Relaxed surfaces of MoFe2Al (Fm-3m)

Miller indices refer to the conventional cell with roughly a = 5.8 Å. A slab's termination, or an adsorbate's site, needn't be the most stable one. Unless it was free, the lattice is the bulk crystal's, which may come from another functional.

A (110) slab (6 Al, 12 Fe and 6 Mo atoms), relaxed in r2SCAN:
24
Lattice="4.2071 0 0 0 5.8631 0 0 0 25.0978" pbc="T T F"
Al 2.104 2.932 7.241
Fe 0 1.469 7.255
Fe 0 4.394 7.255
Mo 2.104 0 7.413
Al 0 0 9.395
Fe 2.104 1.465 9.395
Mo 0 2.932 9.362
Fe 2.104 4.398 9.395
Mo 2.104 0 11.506
Fe 0 1.469 11.487
Al 2.104 2.932 11.505
Fe 0 4.394 11.487
Al 0 0 13.592
Fe 2.104 1.462 13.611
Mo 0 2.932 13.592
Fe 2.104 4.401 13.611
Mo 2.104 0 15.735
Fe 0 1.467 15.703
Al 2.104 2.931 15.703
Fe 0 4.396 15.703
Mo 0 2.932 17.685
Fe 2.104 1.462 17.842
Fe 2.104 4.401 17.842
Al 0 0 17.857

A (331) slab (16 Al, 32 Fe and 16 Mo atoms, net moment 0.4 μB), relaxed in r2SCAN:
64
Lattice="4.2071 0 0 0 18.0853 0 0 0 25.4912" pbc="T T F"
Al 2.104 2.472 7.433
Fe 0 3.866 7.656
Fe 2.104 12.808 7.673
Mo 2.104 5.241 8.134
Mo 0 14.273 8.141
Fe 0 6.685 8.287
Fe 2.104 15.711 8.299
Al 2.104 8.092 8.62
Al 0 17.13 8.591
Fe 2.104 0.415 8.948
Fe 0 9.49 8.95
Mo 0 1.848 9.215
Mo 2.104 10.857 9.396
Fe 0 12.298 9.556
Fe 2.104 3.332 9.751
Al 0 4.739 10.047
Al 2.104 13.76 10.04
Fe 2.104 6.166 10.387
Fe 0 15.201 10.358
Mo 0 7.58 10.688
Mo 2.104 16.626 10.69
Fe 0 18.048 11.007
Fe 2.104 8.988 11.076
Al 2.104 1.38 11.382
Al 0 10.428 11.378
Fe 0 2.793 11.686
Fe 2.104 11.834 11.711
Mo 0 13.276 12.044
Mo 2.104 4.228 12.092
Fe 0 5.665 12.414
Fe 2.104 14.7 12.406
Al 0 16.142 12.723
Al 2.104 7.071 12.769
Fe 0 8.513 13.085
Fe 2.104 17.549 13.077
Mo 0 0.9 13.399
Mo 2.104 9.938 13.447
Fe 2.104 2.335 13.805
Fe 0 11.379 13.78
Al 0 3.748 14.109
Al 2.104 12.785 14.113
Fe 0 14.225 14.415
Fe 2.104 5.165 14.484
Mo 0 6.587 14.801
Mo 2.104 15.633 14.803
Fe 2.104 8.013 15.133
Fe 0 17.047 15.105
Al 2.104 0.389 15.444
Al 0 9.453 15.451
Fe 0 1.796 15.74
Fe 2.104 10.915 15.936
Mo 0 12.357 16.095
Mo 2.104 3.28 16.276
Fe 0 4.713 16.543
Fe 2.104 13.724 16.541
Al 2.104 6.083 16.9
Al 0 15.121 16.872
Fe 0 7.502 17.192
Fe 2.104 16.528 17.204
Mo 2.104 8.94 17.35
Mo 0 17.972 17.357
Fe 2.104 1.262 17.835
Fe 0 10.405 17.818
Al 0 2.656 18.058

A (111) slab (6 Al, 12 Fe and 6 Mo atoms), relaxed in r2SCAN with the first 8 atoms held:
24
Lattice="4.2071 0 0 0 7.2163 0 0 0 23.98" pbc="T T F"
Al 2.104 1.155 10.708
Al 0 4.764 10.708
Fe 0 2.346 11.563
Fe 2.104 5.954 11.563
Mo 2.104 3.537 12.417
Mo 0 7.145 12.417
Fe 2.104 1.12 13.272
Fe 0 4.728 13.272
Al 2.104 3.583 7.445
Al 0 7.191 7.445
Fe 2.104 1.161 8.173
Fe 0 4.77 8.173
Mo 0 2.364 8.908
Mo 2.104 5.973 8.908
Fe 2.104 3.572 9.915
Fe 0 7.18 9.915
Al 0 2.333 14.114
Al 2.104 5.941 14.114
Fe 2.104 3.538 15.097
Fe 0 7.147 15.097
Mo 2.104 1.174 15.739
Mo 0 4.782 15.739
Fe 0 2.345 16.698
Fe 2.104 5.953 16.698

A (311) slab (12 Al, 24 Fe and 12 Mo atoms, net moment 0.1 μB), relaxed in r2SCAN:
48
Lattice="7.2163 0 0 -2.3108 8.0272 0 0 0 25.329" pbc="T T F"
Mo 6.11 1.891 7.54
Fe 3.716 1.21 7.734
Fe 2.468 5.219 7.798
Al 1.228 0.456 8.151
Al 0.052 4.422 8.153
Fe 3.701 7.652 8.55
Fe 4.796 3.694 8.563
Mo 2.362 2.982 9.051
Mo 1.202 6.988 9.073
Fe -1.215 6.235 9.434
Fe -0.04 2.221 9.575
Al 4.787 1.49 10.003
Al 3.606 5.506 10.018
Fe 2.353 0.781 10.43
Fe 1.188 4.783 10.437
Mo 7.148 0.023 10.873
Mo 5.981 4.07 10.858
Fe 3.559 3.32 11.292
Fe 2.403 7.335 11.314
Al 1.166 2.608 11.795
Al -0.01 6.616 11.757
Fe 5.969 1.872 12.227
Fe 4.796 5.887 12.228
Mo 3.545 1.146 12.652
Mo 2.374 5.16 12.677
Fe 1.123 0.418 13.101
Fe -0.05 4.433 13.102
Al 4.753 3.697 13.534
Al 3.619 7.717 13.572
Fe 2.36 2.985 14.037
Fe 1.206 6.998 14.015
Mo -0.062 2.235 14.471
Mo -1.229 6.282 14.456
Fe 4.731 1.522 14.892
Fe 3.566 5.524 14.899
Al 2.313 0.799 15.311
Al 1.132 4.816 15.326
Fe 5.959 4.085 15.754
Fe 7.134 0.071 15.895
Mo 3.557 3.324 16.278
Mo 2.406 7.345 16.256
Fe 1.123 2.612 16.766
Fe -0.093 6.68 16.779
Al 5.867 1.884 17.176
Al 4.691 5.85 17.178
Fe 3.451 1.086 17.531
Fe 2.203 5.095 17.595
Mo -0.191 4.414 17.789
